Relaxed structures from a DFT study of the (307)[010] symmetric tilt grain boundary in C11b WSi2

They can include metastable forms and reference structures, such as a clean host or a free molecule. Learned potentials proposed many of the starting structures, and made any amorphous part.

One form of the boundary (68 Si and 34 W atoms), relaxed in r2SCAN:
102
Lattice="3.2116 0 0 -1.6058 16.2287 0 0 0 26.6021" pbc="T T T"
Si -0.803 13.541 0.038
Si 0.803 11.474 0.242
W -0.803 9.422 0.458
Si 0.803 7.372 0.746
Si 2.409 5.31 1
W 0.803 3.275 1.27
Si 2.409 1.227 1.547
Si -0.803 15.396 1.83
W 0.803 13.359 2.091
Si -0.803 11.32 2.317
Si 0.803 9.247 2.526
W 2.409 7.205 2.786
Si 0.803 5.179 3.083
Si 2.409 3.096 3.326
W 0.803 1.055 3.577
Si 0.803 15.235 3.944
Si -0.803 13.202 4.175
W 0.803 11.171 4.34
Si -0.803 9.059 4.56
Si 0.803 6.996 4.967
W 2.409 4.943 5.121
Si 0.803 2.99 5.324
Si 2.409 0.853 5.618
W -0.803 15.1 6.058
Si 0.803 13.064 6.266
Si -0.803 10.994 6.367
W 0.803 9.046 6.504
Si 0.803 1.779 7.312
Si 2.409 4.119 7.436
W 0.803 6.12 7.564
Si 2.409 7.98 7.927
Si 0.803 10.712 8.275
W -0.803 12.649 8.361
Si 0.803 14.668 8.369
Si 0.803 0.245 9.016
W 2.409 2.334 9.261
Si 0.803 4.333 9.394
Si 2.409 6.338 9.643
W 0.803 8.549 9.818
Si -0.803 10.627 10.197
Si 0.803 12.727 10.432
W -0.803 14.685 10.77
Si 2.409 0.468 11.038
Si 0.803 2.519 11.28
W 2.409 4.581 11.496
Si 0.803 6.631 11.718
Si -0.803 8.693 11.937
W 0.803 10.735 12.213
Si -0.803 12.791 12.527
Si 0.803 14.84 12.789
W 0.803 0.659 13.087
Si 2.409 2.688 13.339
Si 0.803 4.755 13.544
W 2.409 6.807 13.759
Si 0.803 8.857 14.047
Si -0.803 10.918 14.301
W 0.803 12.954 14.571
Si -0.803 15.002 14.848
Si 2.409 0.832 15.131
W 0.803 2.869 15.393
Si 2.409 4.909 15.618
Si 0.803 6.981 15.827
W -0.803 9.024 16.087
Si 0.803 11.05 16.385
Si -0.803 13.133 16.627
W 0.803 15.174 16.878
Si 0.803 0.994 17.245
Si 2.409 3.026 17.476
W 0.803 5.058 17.641
Si 2.409 7.17 17.861
Si 0.803 9.232 18.268
W -0.803 11.286 18.422
Si 0.803 13.239 18.625
Si -0.803 15.375 18.919
W 2.409 1.128 19.359
Si 0.803 3.164 19.567
Si 2.409 5.235 19.668
W 0.803 7.183 19.806
Si 0.803 14.45 20.613
Si -0.803 12.11 20.737
W 0.803 10.108 20.865
Si -0.803 8.248 21.228
Si 0.803 5.517 21.576
Si 0.803 1.561 21.67
W 2.409 3.58 21.662
Si 0.803 15.984 22.317
W -0.803 13.895 22.562
Si 0.803 11.896 22.696
Si -0.803 9.891 22.944
W 0.803 7.68 23.119
Si 2.409 5.601 23.498
Si 0.803 3.502 23.733
W 2.409 1.544 24.071
Si -0.803 15.761 24.339
Si 0.803 13.71 24.581
W -0.803 11.647 24.797
Si 0.803 9.597 25.019
Si 2.409 7.536 25.238
W 0.803 5.494 25.514
Si 2.409 3.438 25.828
Si 0.803 1.389 26.09
W 0.803 15.57 26.388

One form of the boundary (140 Si and 70 W atoms), relaxed in r2SCAN:
210
Lattice="6.4232 0 0 -1.6058 16.2287 0 0 0 27.5382" pbc="T T T"
Si 0.805 0.333 0.059
Si 4.013 0.337 0.054
W 0.808 14.511 0.287
W 4.01 14.511 0.287
Si -0.803 12.454 0.538
Si 2.409 12.461 0.544
Si 0.801 10.391 0.777
Si 4.017 10.391 0.777
W -0.803 8.333 1.075
W 2.409 8.336 1.078
Si 0.804 6.304 1.452
Si 4.014 6.304 1.451
Si 2.409 4.272 1.683
Si 5.621 4.273 1.683
W 0.802 2.239 1.897
W 4.015 2.26 1.882
Si 2.422 0.187 2.082
Si 5.607 0.187 2.081
Si -0.803 14.341 2.296
Si 2.409 14.324 2.327
W 0.782 12.291 2.59
W 4.036 12.292 2.59
Si -0.803 10.25 2.82
Si 2.409 10.255 2.813
Si 0.801 8.175 3.146
Si 4.017 8.174 3.146
W 2.408 6.16 3.599
W 5.621 6.163 3.598
Si 0.804 4.128 3.845
Si 4.014 4.127 3.842
Si 2.416 2.045 3.942
Si 5.613 2.044 3.943
W 4.015 0.012 4.067
W -0.803 16.224 4.071
Si 0.773 14.175 4.313
Si 4.044 14.175 4.313
Si -0.803 12.092 4.695
Si 2.409 12.118 4.671
W 0.8 10.069 4.816
W 4.017 10.069 4.816
Si 2.409 8.147 5.121
Si -0.803 8.154 5.125
W 2.413 3.85 5.887
W 5.617 3.85 5.888
Si 0.804 1.817 5.98
Si 4.014 1.779 6
Si 0.8 5.903 6.04
Si 4.018 5.904 6.051
Si 0.733 15.937 6.065
Si 4.084 15.938 6.064
W 2.409 14.102 6.191
Si 0.856 9.219 7.047
Si 3.962 9.22 7.047
W -0.803 11.207 7.111
W 2.409 11.264 7.169
Si 0.595 13.184 7.378
Si 4.223 13.184 7.378
Si -0.803 15.538 7.864
Si 2.409 15.711 7.939
W 2.379 1.366 7.998
W 5.65 1.366 7.998
Si 0.802 3.391 8.079
Si 4.015 3.367 8.07
Si 2.408 5.337 8.189
Si 5.621 5.338 8.194
W 0.804 7.313 8.621
W 4.013 7.312 8.62
Si -0.803 9.327 8.899
Si 2.409 9.355 8.918
Si 0.8 11.419 9.179
Si 4.018 11.419 9.179
W 2.409 13.559 9.405
W -0.803 13.524 9.465
Si 0.784 15.596 9.795
Si 4.033 15.597 9.795
Si 0.802 1.46 10.025
Si 4.015 1.469 10.017
W 2.409 3.462 10.232
W 5.62 3.461 10.236
Si 0.803 5.46 10.402
Si 4.014 5.461 10.401
Si 2.409 7.486 10.652
Si 5.62 7.491 10.655
W 0.803 9.567 10.988
W 4.014 9.568 10.989
Si -0.803 11.604 11.276
Si 2.409 11.61 11.27
Si 0.821 13.667 11.518
Si 3.997 13.667 11.518
W -0.804 15.719 11.797
W 2.409 15.718 11.794
Si 2.409 1.562 12.037
Si 5.62 1.563 12.043
Si 0.804 3.632 12.256
Si 4.013 3.632 12.254
W 2.409 5.665 12.522
W 5.62 5.663 12.521
Si 0.804 7.695 12.773
Si 4.014 7.695 12.774
Si -0.802 9.753 13.062
Si 2.408 9.751 13.059
W 0.803 11.787 13.346
W 4.014 11.792 13.35
Si -0.803 13.818 13.607
Si 2.409 13.82 13.611
Si 0.804 15.892 13.823
Si 4.013 15.896 13.828
W 0.808 1.718 14.056
W 4.01 1.718 14.056
Si 2.409 3.768 14.313
Si 5.62 3.775 14.307
Si 0.801 5.838 14.546
Si 4.016 5.837 14.546
W 2.409 7.893 14.847
W 5.62 7.895 14.844
Si 0.804 9.925 15.22
Si 4.014 9.925 15.221
Si -0.803 11.956 15.452
Si 2.409 11.956 15.452
W 0.802 13.969 15.651
W 4.015 13.99 15.666
Si -0.789 16.041 15.85
Si 2.395 16.042 15.852
Si 2.408 1.905 16.097
Si 5.62 1.887 16.065
W 0.781 3.937 16.359
W 4.036 3.937 16.359
Si 2.408 5.973 16.582
Si 5.62 5.979 16.589
Si 0.801 8.054 16.915
Si 4.017 8.053 16.915
W -0.804 10.065 17.367
W 2.409 10.069 17.368
Si 0.803 12.102 17.611
Si 4.013 12.101 17.614
Si -0.796 14.185 17.712
Si 2.401 14.184 17.711
W 5.62 0.005 17.84
W 0.803 16.217 17.836
Si 0.773 2.054 18.082
Si 4.044 2.054 18.082
Si 2.408 4.111 18.44
Si 5.62 4.136 18.465
W 0.8 6.16 18.585
W 4.017 6.16 18.585
Si 2.409 8.082 18.89
Si 5.62 8.075 18.894
W -0.8 12.379 19.657
W 2.405 12.379 19.656
Si 4.013 14.412 19.749
Si 0.733 0.291 19.833
Si 4.085 0.292 19.834
Si 0.799 10.325 19.82
Si 4.018 10.326 19.809
Si 0.804 14.45 19.77
W 2.408 2.127 19.96
Si 0.856 7.009 20.817
Si 3.961 7.01 20.816
W 2.409 4.964 20.938
W 5.62 5.021 20.88
Si 0.595 3.045 21.147
Si 4.222 3.045 21.147
Si 5.62 0.691 21.634
Si 2.409 0.518 21.708
Si 4.015 12.838 21.848
Si 0.802 12.862 21.839
W -0.833 14.863 21.767
W 2.439 14.863 21.767
Si -0.803 10.891 21.964
Si 2.409 10.891 21.958
W 0.804 8.917 22.389
W 4.014 8.916 22.39
Si 2.409 6.874 22.687
Si 5.62 6.902 22.668
Si 0.8 4.809 22.948
Si 4.018 4.809 22.948
W 2.409 2.67 23.175
W 5.621 2.705 23.234
Si 0.785 0.632 23.564
Si 4.033 0.633 23.564
Si 0.802 14.759 23.786
Si 4.015 14.769 23.794
W -0.803 12.768 24.005
W 2.409 12.767 24.002
Si 0.804 10.768 24.17
Si 4.014 10.769 24.171
Si -0.803 8.737 24.424
Si 2.409 8.743 24.421
W 0.803 6.661 24.758
W 4.014 6.662 24.757
Si 2.409 4.619 25.039
Si 5.62 4.625 25.045
Si 0.821 2.562 25.287
Si 3.997 2.562 25.287
W 2.408 0.51 25.563
W 5.621 0.509 25.566
Si -0.802 14.666 25.812
Si 2.408 14.667 25.807
Si 0.804 12.597 26.023
Si 4.014 12.597 26.025
W -0.803 10.566 26.29
W 2.409 10.564 26.291
Si 0.804 8.533 26.543
Si 4.014 8.534 26.542
Si 2.409 6.477 26.828
Si 5.62 6.476 26.831
W 0.803 4.437 27.119
W 4.014 4.441 27.115
Si 2.409 2.408 27.38
Si 5.621 2.411 27.376

One form of the boundary (68 Si and 34 W atoms), relaxed in r2SCAN:
102
Lattice="3.2116 0 0 -1.6058 16.2287 0 0 0 26.9394" pbc="T T T"
Si 0.803 0.071 0.072
W 0.803 14.215 0.269
Si -0.803 12.15 0.456
Si 0.803 10.096 0.713
W 2.409 8.104 1.06
Si 0.803 6.11 1.385
Si 2.409 4.07 1.613
W 0.803 1.997 1.847
Si 0.803 16.147 2.05
Si -0.803 14.049 2.27
W 0.803 11.995 2.505
Si -0.803 9.93 2.893
Si 0.803 7.935 3.243
W 2.409 5.933 3.51
Si 0.803 3.906 3.685
Si 2.409 1.813 3.837
W -0.803 15.956 4.027
Si 0.803 13.871 4.313
Si -0.803 11.9 4.463
W 0.803 9.803 5.003
Si 0.803 5.76 5.648
Si 2.409 7.846 5.615
W 2.409 3.693 5.709
Si 0.803 1.652 5.81
Si 0.803 15.754 6
W -0.803 13.737 6.293
Si -0.803 11.137 6.604
W 2.409 1.429 7.784
Si 0.803 3.415 7.779
Si 2.409 5.474 7.786
W 0.803 7.449 7.799
Si -0.803 15.72 7.797
Si 0.803 10.08 7.941
Si 0.803 12.592 8.014
W -0.803 13.909 9.399
Si 0.803 15.838 9.615
Si 0.803 1.682 9.765
W 2.409 3.711 9.854
Si 0.803 5.783 9.926
Si 2.409 7.867 9.984
W 0.803 9.788 10.628
Si -0.803 11.814 10.804
Si 0.803 13.878 11.309
W -0.803 16.015 11.586
Si 2.409 1.84 11.744
Si 0.803 3.926 11.877
W 2.409 5.944 12.063
Si 0.803 7.955 12.338
Si -0.803 9.976 12.666
W 0.803 12.004 13.036
Si -0.803 14.049 13.297
Si 0.803 16.157 13.542
W 0.803 2.014 13.739
Si 2.409 4.078 13.926
Si 0.803 6.133 14.183
W -0.803 8.124 14.529
Si 0.803 10.119 14.855
Si -0.803 12.159 15.082
W 0.803 14.232 15.317
Si 0.803 0.081 15.52
Si 2.409 2.18 15.74
W 0.803 4.234 15.975
Si 2.409 6.299 16.363
Si 0.803 8.294 16.713
W -0.803 10.296 16.98
Si 0.803 12.322 17.155
Si -0.803 14.416 17.307
W 2.409 0.272 17.497
Si 0.803 2.358 17.783
Si 2.409 4.329 17.933
W 0.803 6.426 18.473
Si -0.803 8.383 19.084
Si 0.803 10.469 19.117
W -0.803 12.536 19.178
Si 0.803 14.577 19.28
Si 0.803 0.475 19.47
W 2.409 2.492 19.762
Si 2.409 5.092 20.073
Si 0.803 12.814 21.249
Si 2.409 0.508 21.267
W 0.803 8.78 21.268
Si -0.803 10.755 21.256
W -0.803 14.8 21.253
Si 0.803 6.149 21.41
Si 0.803 3.637 21.484
W 2.409 2.32 22.869
Si 0.803 0.391 23.085
Si 0.803 14.546 23.235
W -0.803 12.518 23.323
Si 0.803 10.446 23.396
Si -0.803 8.362 23.454
W 0.803 6.441 24.097
Si 2.409 4.415 24.274
Si 0.803 2.351 24.779
W 2.409 0.214 25.056
Si -0.803 14.389 25.213
Si 0.803 12.302 25.347
W -0.803 10.284 25.533
Si 0.803 8.274 25.808
Si 2.409 6.253 26.136
W 0.803 4.225 26.505
Si 2.409 2.179 26.767

One form of the boundary (68 Si and 34 W atoms), relaxed in r2SCAN:
102
Lattice="3.2116 0 0 -1.6058 16.2287 0 0 0 26.9552" pbc="T T T"
Si 0 8.041 0.184
Si 1.606 5.942 0.407
W 0 3.895 0.626
Si 1.606 1.826 0.986
Si 1.606 16.056 1.341
W 0 14.055 1.626
Si 1.606 12.032 1.81
Si 0 9.931 1.968
W 1.606 7.847 2.163
Si 0 5.748 2.453
Si 1.606 3.772 2.615
W 0 1.708 3.036
Si 0 16.014 3.717
W 0 11.825 3.84
Si 1.606 13.898 3.755
Si 1.606 9.772 3.944
Si 0 7.631 4.134
W 1.606 5.615 4.44
Si 1.606 2.923 4.753
Si 1.606 7.602 5.928
W 0 9.543 5.917
Si 1.606 11.525 5.912
Si 0 13.567 5.918
W 1.606 15.62 5.997
Si 0 4.431 6.12
Si 1.606 1.447 6.56
W 1.606 5.772 7.515
Si 0 7.702 7.742
Si 1.606 9.781 7.899
W 0 11.814 7.998
Si 1.606 13.84 8.054
Si 0 15.858 8.292
W 0 1.645 8.649
Si 1.606 3.723 8.99
Si 0 5.761 9.433
W 1.606 7.881 9.716
Si 0 9.932 9.882
Si 1.606 12.018 10.023
W 0 14.043 10.201
Si 1.606 16.072 10.478
Si 1.606 1.862 10.784
W 0 3.873 11.149
Si 1.606 5.928 11.434
Si 0 8.03 11.677
W 1.606 10.112 11.875
Si 0 12.171 12.072
Si 1.606 14.229 12.312
W 1.606 0.003 12.613
Si 0 1.994 12.973
Si 1.606 4.036 13.214
W 0 6.105 13.453
Si 1.606 8.187 13.662
Si 0 10.287 13.885
W 1.606 12.333 14.104
Si 0 14.403 14.464
Si 0 0.173 14.818
W 1.606 2.174 15.104
Si 0 4.197 15.288
Si 1.606 6.298 15.446
W 0 8.382 15.64
Si 1.606 10.481 15.931
Si 0 12.456 16.093
W 1.606 14.521 16.514
Si 1.606 0.214 17.195
Si 0 2.331 17.233
W 1.606 4.403 17.318
Si 0 6.456 17.421
Si 1.606 8.597 17.612
W 0 10.614 17.918
Si 0 13.306 18.231
Si 1.606 2.661 19.396
Si 0 4.704 19.39
W 1.606 6.686 19.395
Si 0 8.627 19.406
W 0 0.609 19.475
Si 1.606 11.797 19.598
Si 0 14.782 20.038
W 0 10.457 20.992
Si 1.606 8.526 21.22
Si 0 6.448 21.377
Si 0 2.389 21.531
W 1.606 4.415 21.475
Si 1.606 0.37 21.77
W 1.606 14.584 22.126
Si 0 12.506 22.468
Si 1.606 10.467 22.911
W 0 8.348 23.194
Si 1.606 6.297 23.36
Si 0 4.211 23.501
W 1.606 2.186 23.678
Si 0 0.156 23.956
Si 0 14.367 24.262
W 1.606 12.356 24.627
Si 0 10.301 24.911
Si 1.606 8.198 25.155
W 0 6.116 25.353
Si 1.606 4.058 25.549
Si 0 2 25.79
W 0 16.226 26.09
Si 1.606 14.235 26.451
Si 0 12.193 26.692
W 1.606 10.123 26.931

The cleaved cell (68 Si and 34 W atoms), relaxed in r2SCAN:
102
Lattice="3.2116 0 0 -1.6058 16.2287 0 0 0 39.6021" pbc="T T F"
Si 0.804 1.806 6.242
Si 0.804 10.485 7.286
W -0.802 12.437 7.57
Si 0.804 14.459 7.625
Si 0.804 0.243 7.868
W 2.41 2.471 8.26
Si 0.804 4.507 8.49
Si 2.41 6.611 8.811
W 0.804 8.59 9.08
Si -0.802 10.584 9.235
Si 0.804 12.646 9.5
W -0.802 14.724 9.756
Si 2.41 0.557 9.959
Si 0.804 2.582 10.246
W 2.41 4.657 10.552
Si 0.804 6.686 10.821
Si -0.802 8.72 11.062
W 0.804 10.773 11.353
Si -0.802 12.82 11.566
Si 0.804 14.894 11.796
W 0.804 0.705 12.08
Si 2.41 2.73 12.347
Si 0.804 4.796 12.612
W 2.41 6.835 12.897
Si 0.804 8.892 13.15
Si -0.802 10.948 13.375
W 0.804 13.001 13.618
Si -0.802 15.044 13.867
Si 2.41 0.861 14.136
W 0.804 2.889 14.435
Si 2.41 4.933 14.683
Si 0.804 7.004 14.918
W -0.802 9.06 15.193
Si 0.804 11.09 15.451
Si -0.802 13.172 15.674
W 0.804 15.209 15.915
Si 0.804 1.019 16.278
Si 2.41 3.045 16.519
W 0.804 5.074 16.715
Si 2.41 7.191 16.942
Si 0.804 9.261 17.342
W -0.802 11.325 17.49
Si 0.804 13.278 17.679
Si -0.802 15.401 17.958
W 2.41 1.15 18.41
Si 0.804 3.183 18.614
Si 2.41 5.252 18.731
W 0.804 7.203 18.883
Si 0.804 14.487 19.667
Si -0.802 12.141 19.803
W 0.804 10.137 19.933
Si -0.802 8.278 20.293
Si 0.804 5.531 20.635
Si 0.804 1.572 20.708
W 2.41 3.592 20.718
Si 0.804 15.998 21.391
W -0.802 13.919 21.631
Si 0.804 11.921 21.766
Si -0.802 9.917 22.011
W 0.804 7.702 22.185
Si 2.41 5.623 22.545
Si 0.804 3.516 22.778
W 2.41 1.557 23.135
Si -0.802 15.779 23.413
Si 0.804 13.731 23.651
W -0.802 11.67 23.872
Si 0.804 9.626 24.095
Si 2.41 7.567 24.291
W 0.804 5.522 24.555
Si 2.41 3.456 24.859
Si 0.804 1.405 25.156
W 0.804 15.592 25.479
Si -0.802 13.552 25.717
Si 0.804 11.491 25.928
W -0.802 9.439 26.146
Si 0.804 7.413 26.395
Si 2.41 5.345 26.604
W 0.804 3.302 26.891
Si 2.41 1.25 27.256
Si -0.802 15.427 27.518
W 0.804 13.375 27.745
Si -0.802 11.337 28.03
Si 0.804 9.273 28.238
W 2.41 7.24 28.456
Si 0.804 5.217 28.614
Si 2.41 3.126 28.912
W 0.804 1.109 29.355
Si 0.804 15.26 29.59
Si -0.802 13.22 29.843
W 0.804 11.158 30.093
Si -0.802 9.086 30.335
W 2.41 5.002 30.575
Si 0.804 7.056 30.581
Si 0.804 3.114 30.917
W -0.802 15.088 31.52
Si 2.41 0.874 31.553
Si 0.804 13.128 31.841
Si -0.802 10.929 32.193
W 0.804 8.87 32.307
W 0.804 5.486 32.711
Si 2.41 3.373 32.78
Si 2.41 7.288 33.36

The cleaved cell (68 Si and 34 W atoms), relaxed in r2SCAN:
102
Lattice="3.2116 0 0 -1.6058 16.2287 0 0 0 39.6021" pbc="T T F"
Si 0.804 2.047 6.798
Si 2.41 4.286 7.187
W 0.804 6.247 7.443
Si -0.802 8.276 7.522
Si 0.804 10.485 7.887
W -0.802 12.421 8.192
Si 0.804 14.492 8.254
Si 0.804 0.331 8.461
W 2.41 2.439 8.944
Si 0.804 4.423 9.155
Si 2.41 6.459 9.383
W 0.804 8.539 9.611
Si -0.802 10.587 9.888
Si 0.804 12.634 10.128
W -0.802 14.688 10.384
Si 2.41 0.493 10.601
Si 0.804 2.534 10.939
W 2.41 4.605 11.244
Si 0.804 6.638 11.454
Si -0.802 8.702 11.681
W 0.804 10.739 11.967
Si -0.802 12.798 12.197
Si 0.804 14.86 12.433
W 0.804 0.658 12.739
Si 2.41 2.688 13.011
Si 0.804 4.747 13.259
W 2.41 6.805 13.508
Si 0.804 8.856 13.772
Si -0.802 10.914 14.003
W 0.804 12.961 14.248
Si -0.802 15.004 14.506
Si 2.41 0.824 14.789
W 0.804 2.855 15.095
Si 2.41 4.898 15.325
Si 0.804 6.973 15.548
W -0.802 9.024 15.817
Si 0.804 11.053 16.08
Si -0.802 13.136 16.306
W 0.804 15.171 16.557
Si 0.804 0.984 16.924
Si 2.41 3.01 17.169
W 0.804 5.043 17.353
Si 2.41 7.157 17.572
Si 0.804 9.226 17.971
W -0.802 11.289 18.118
Si 0.804 13.24 18.311
Si -0.802 15.369 18.595
W 2.41 1.114 19.062
Si 0.804 3.152 19.264
Si 2.41 5.221 19.373
W 0.804 7.172 19.515
Si 0.804 14.462 20.295
Si -0.802 12.11 20.429
W 0.804 10.105 20.557
Si -0.802 8.245 20.927
Si 0.804 5.505 21.278
Si 0.804 1.551 21.366
W 2.41 3.566 21.364
Si 0.804 15.974 22.021
W -0.802 13.894 22.253
Si 0.804 11.893 22.385
Si -0.802 9.888 22.636
W 0.804 7.671 22.817
Si 2.41 5.591 23.196
Si 0.804 3.495 23.434
W 2.41 1.537 23.77
Si -0.802 15.759 24.042
Si 0.804 13.709 24.271
W -0.802 11.643 24.484
Si 0.804 9.593 24.711
Si 2.41 7.531 24.932
W 0.804 5.488 25.208
Si 2.41 3.431 25.535
Si 0.804 1.387 25.805
W 0.804 15.575 26.095
Si -0.802 13.533 26.324
Si 0.804 11.467 26.533
W -0.802 9.417 26.754
Si 0.804 7.374 27.035
Si 2.41 5.316 27.296
W 0.804 3.28 27.572
Si 2.41 1.244 27.894
Si -0.802 15.41 28.13
W 0.804 13.35 28.34
Si -0.802 11.311 28.607
Si 0.804 9.245 28.845
W 2.41 7.222 29.061
Si 0.804 5.179 29.376
Si 2.41 3.134 29.661
W 0.804 1.086 29.966
Si 0.804 15.226 30.189
Si -0.802 13.186 30.419
W 0.804 11.151 30.665
Si -0.802 9.025 30.936
Si 0.804 7.024 31.244
W 2.41 4.993 31.334
Si 0.804 3.052 31.668
Si 2.41 0.827 32.053
W -0.802 15.023 32.119
Si 0.804 13.075 32.421
Si -0.802 10.925 32.722
W 0.804 8.928 32.804
